Relaxed structures from a DFT study of F on O's site next to a vacancy of Al in Al2O3 (R-3c)

They can include metastable forms, forms that only their symmetry keeps from distorting, and reference structures, such as a clean host or a free molecule. Many lattices were held, and may come from another functional. Learned potentials proposed many of the starting structures, and made any amorphous part.

A supercell with the defect (75 Al, 1 F and 113 O atoms, charge -1, net moment 1 μB), relaxed in HSE06:
189
Lattice="4.7596 10.9917 -4.3321 7.1393 -9.6178 -4.3321 -11.8989 -1.374 -4.3321" pbc="T T T"
Al 0.019 -0.006 -11.084
Al 0.01 -2.739 -10.59
Al -2.372 1.38 -10.594
Al 2.385 1.364 -10.59
O -3.115 -5.38 -9.745
O -0.93 -4.119 -9.738
O -3.112 -2.858 -9.748
O 1.653 -2.861 -9.729
O -0.732 -1.261 -9.736
O 4.035 -1.259 -9.73
O -3.299 0.004 -9.748
O 1.457 0.004 -9.73
O 6.222 0.004 -9.737
O -0.73 1.262 -9.739
O 4.036 1.265 -9.737
O -3.107 2.855 -9.744
O 1.661 2.862 -9.737
O -0.921 4.12 -9.749
O -3.102 5.382 -9.747
Al -4.777 -5.485 -8.902
Al 0.002 -5.495 -8.911
Al -2.381 -1.373 -8.91
Al 2.382 -1.374 -8.903
Al 7.141 -1.376 -8.909
Al 4.763 2.747 -8.905
Al -4.765 2.775 -8.926
Al -0.001 2.752 -8.917
Al -2.382 6.873 -8.887
Al -4.759 8.248 -8.63
Al -4.761 -8.236 -8.412
Al -2.385 -4.124 -8.425
Al 2.384 -4.122 -8.428
Al -4.756 0.014 -8.422
Al -0.003 0.001 -8.433
Al 4.763 -0.004 -8.427
Al 9.528 0.001 -8.422
Al -2.385 4.132 -8.437
Al 2.385 4.122 -8.423
O -6.416 -8.351 -7.581
O -1.641 -8.342 -7.582
O 0.733 -6.761 -7.585
O -4.029 -6.748 -7.578
O -6.21 -5.495 -7.583
O -1.457 -5.497 -7.583
O 3.307 -5.504 -7.592
O -4.037 -4.222 -7.582
O 0.728 -4.234 -7.582
O 5.496 -4.24 -7.588
O -6.452 -2.608 -7.572
O -1.658 -2.636 -7.588
O 3.108 -2.634 -7.569
O 7.871 -2.64 -7.581
O -3.844 -1.371 -7.582
O 0.923 -1.366 -7.575
O 5.684 -1.377 -7.575
O 10.429 -1.375 -7.574
O -6.423 -0.126 -7.596
O -1.656 -0.108 -7.583
O 3.11 -0.113 -7.573
O 7.873 -0.115 -7.585
O -4.032 1.489 -7.582
O 0.728 1.485 -7.574
O 5.489 1.48 -7.574
O 10.252 1.49 -7.58
O -6.219 2.739 -7.583
O 3.303 2.745 -7.579
O 8.065 2.734 -7.589
O -1.457 2.752 -7.585
O -4.034 4.011 -7.581
O 0.731 4.011 -7.581
O 5.485 3.998 -7.583
O -1.641 5.6 -7.579
O 3.114 5.602 -7.578
O -3.821 6.871 -7.565
O 0.929 6.864 -7.58
O -6.42 8.128 -7.56
O -4.032 9.748 -7.563
O -3.847 -9.576 -7.532
O -6.437 5.583 -7.527
O -1.607 8.126 -7.53
Al -0.002 -2.742 -6.756
Al -2.386 1.381 -6.751
Al 2.385 1.371 -6.758
Al -4.758 5.518 -6.756
Al -2.394 9.608 -6.751
Al -7.177 -6.855 -6.748
Al -2.38 -6.87 -6.738
Al 2.385 -6.869 -6.738
Al 4.763 -2.758 -6.723
Al -4.772 -2.746 -6.732
Al 9.524 -2.748 -6.735
Al -7.138 1.355 -6.743
Al 7.149 1.373 -6.744
Al -0.003 5.499 -6.737
Al 4.787 5.502 -6.724
Al 2.383 -9.627 -6.257
Al -4.769 -5.498 -6.259
Al 0.007 -5.501 -6.263
Al 4.762 -5.501 -6.264
Al -2.389 -1.377 -6.266
Al 7.144 -1.383 -6.266
Al -9.522 2.75 -6.251
Al -4.765 2.756 -6.267
Al -0.003 2.76 -6.276
Al 4.763 2.752 -6.261
Al -2.388 6.875 -6.262
Al 2.389 6.862 -6.256
Al -7.162 -1.446 -6.179
Al 2.381 -1.385 -6.241
O 4.043 -4.019 -5.458
O 4.037 -9.73 -5.42
O 1.653 -8.138 -5.419
O 6.413 -8.125 -5.416
O -0.919 -6.869 -5.415
O 3.842 -6.884 -5.434
O -3.111 -5.611 -5.416
O 1.654 -5.611 -5.424
O 6.41 -5.605 -5.417
O -5.475 -4.01 -5.41
O -0.746 -4.021 -5.43
O -3.299 -2.748 -5.415
O 1.437 -2.748 -5.41
O 6.212 -2.734 -5.41
O -5.47 -1.484 -5.41
O -0.739 -1.486 -5.444
O 4.026 -1.461 -5.398
O -7.868 0.104 -5.434
O -3.102 0.115 -5.415
O 1.652 0.109 -5.39
O 6.432 0.114 -5.425
O -10.442 1.392 -5.405
O -5.678 1.37 -5.419
O -0.926 1.386 -5.426
O 3.832 1.371 -5.413
O -7.865 2.632 -5.419
O -3.107 2.636 -5.421
O 1.649 2.645 -5.424
O 6.413 2.636 -5.417
O -5.485 4.231 -5.409
O -0.727 4.23 -5.418
O 4.031 4.227 -5.412
O -3.299 5.496 -5.409
O 1.456 5.494 -5.415
O 6.214 5.513 -5.421
O 4.013 6.749 -5.398
O -0.726 6.75 -5.407
O 1.653 8.351 -5.418
O 3.834 9.621 -5.408
O -7.965 -2.735 -5.302
O -10.28 -1.397 -5.314
O 6.353 8.299 -5.303
Al 4.766 -8.243 -4.575
Al -2.396 -4.131 -4.572
Al -4.754 -0.001 -4.571
Al -0.022 0.022 -4.617
Al 4.812 0.011 -4.603
Al -2.379 4.126 -4.577
Al 2.387 4.139 -4.569
Al 2.416 -4.132 -4.545
Al -9.52 0.005 -4.546
Al 4.762 8.241 -4.546
Al 2.381 -6.879 -4.093
Al -0.016 -2.828 -4.136
Al -4.756 -2.748 -4.082
Al 4.706 -2.744 -4.05
Al -7.136 1.371 -4.097
Al -2.382 1.381 -4.103
Al 2.339 1.428 -4.133
Al 0 5.494 -4.092
Al 4.77 5.502 -4.09
O 3.106 -5.443 -3.268
O 0.901 -4.132 -3.259
O 3.126 -2.978 -3.307
O -1.654 -2.871 -3.257
O 0.513 -1.259 -3.271
O -6.211 -0.003 -3.252
O -1.43 -0.025 -3.257
F 3.3 0.103 -3.298
O -4.022 1.258 -3.253
O 0.738 1.257 -3.254
O -1.643 2.851 -3.255
O 3.103 2.854 -3.254
O 0.923 4.117 -3.251
O -4.015 -1.26 -3.246
O 3.106 5.377 -3.244
Al -2.362 -1.382 -2.394
Al 0.004 2.741 -2.395
Al 2.378 -3.941 -1.94
Al 0.096 -0.001 -1.849
